Relaxed structures: GaAs0.625P0.375/Al0.5Ga0.5As0.8125Sb0.1875 on GaAs(001)

Each layer is strained to the substrate's lattice, and an alloy is one quasirandom cell.

A superlattice of the two layers (Al12As36Ga36P7Sb5), relaxed in r2SCAN:
96
Lattice="7.9917 0 0 0 7.9917 0 0 0 33.9943" pbc="T T T"
Ga 3.967 4.004 0.636
Ga 3.995 7.988 0.609
Ga 7.988 0.072 0.691
Ga 0.021 3.93 0.716
As 5.968 3.993 2.049
As 2.019 0.005 2.068
As 5.968 0.009 2.066
As 2.019 3.991 2.095
Ga 2.022 1.999 3.483
Ga 5.964 2.012 3.468
Ga 2.039 5.993 3.488
Ga 5.951 5.985 3.473
P 3.998 5.979 4.837
As 7.988 5.981 4.849
As 3.997 2.011 4.896
As 7.986 2.015 4.851
Ga 7.989 0 6.222
Ga 3.998 7.928 6.187
Ga -0.001 4 6.292
Ga 3.996 4.058 6.255
P 2.011 4.015 7.593
P 5.981 4.015 7.592
As 2.01 7.975 7.597
As 5.982 7.975 7.598
Ga 2.051 2.048 8.927
Ga 5.943 2.046 8.923
Ga 1.999 5.946 8.976
Ga 5.994 5.948 8.972
P 4 2.012 10.282
As 7.989 2.01 10.283
P 4 5.979 10.28
P 7.989 5.977 10.279
Ga 4.008 3.998 11.598
Ga 7.984 4.05 11.645
Ga 0 7.932 11.625
Ga 3.998 7.988 11.583
As 2.015 4.013 12.993
As 5.981 4.013 13.04
As 2.011 7.968 13.016
As 5.982 7.969 13.022
Ga 1.991 2.015 14.368
Ga 6.002 1.992 14.407
Ga 2.057 5.967 14.438
Ga 5.937 5.993 14.475
As 0.02 2.011 15.812
As 3.978 2.008 15.769
As 0.021 5.973 15.81
P 3.978 5.975 15.831
Ga 3.925 7.968 17.122
Ga 3.992 4.007 17.193
Al 0.113 7.982 17.178
Ga 0.005 4 17.259
As 2.035 0.011 18.657
Sb 5.983 0.006 18.658
As 2.025 3.98 18.653
As 5.968 3.972 18.65
Al 2.098 5.987 20.037
Al 2.01 2.002 20.105
Ga 5.892 5.893 20.127
Al 5.993 2.092 20.2
As 0.026 2.013 21.578
As 3.979 2.007 21.559
Sb 0.014 5.982 21.589
As 3.969 5.978 21.602
Al 3.996 0.024 22.991
Ga 3.981 3.968 23.006
Al 7.989 0.1 23.097
Al 0.012 3.899 23.114
As 2.032 0.035 24.461
As 5.958 0.04 24.462
As 2.033 3.956 24.461
As 5.959 3.962 24.461
Ga 2.074 5.975 25.812
Ga 5.901 5.994 25.832
Al 2.013 2.012 25.915
Ga 5.966 2.002 25.938
As 0.012 2.03 27.334
As 3.976 2.014 27.336
Sb 0.005 5.989 27.34
As 3.975 5.975 27.328
Ga 3.933 0.013 28.706
Al 0.113 0.118 28.816
Ga 3.993 3.974 28.785
Ga 7.988 3.921 28.889
As 2.053 0.046 30.263
Sb 5.971 0.028 30.277
As 5.954 3.94 30.268
As 2.031 3.958 30.261
Al 2.096 5.995 31.608
Al 2.023 2.006 31.749
Ga 5.893 5.888 31.711
Al 5.974 2.088 31.855
As 0.026 2.017 33.205
As 3.97 2.018 33.223
Sb 0.018 5.981 33.166
As 3.962 5.976 33.176
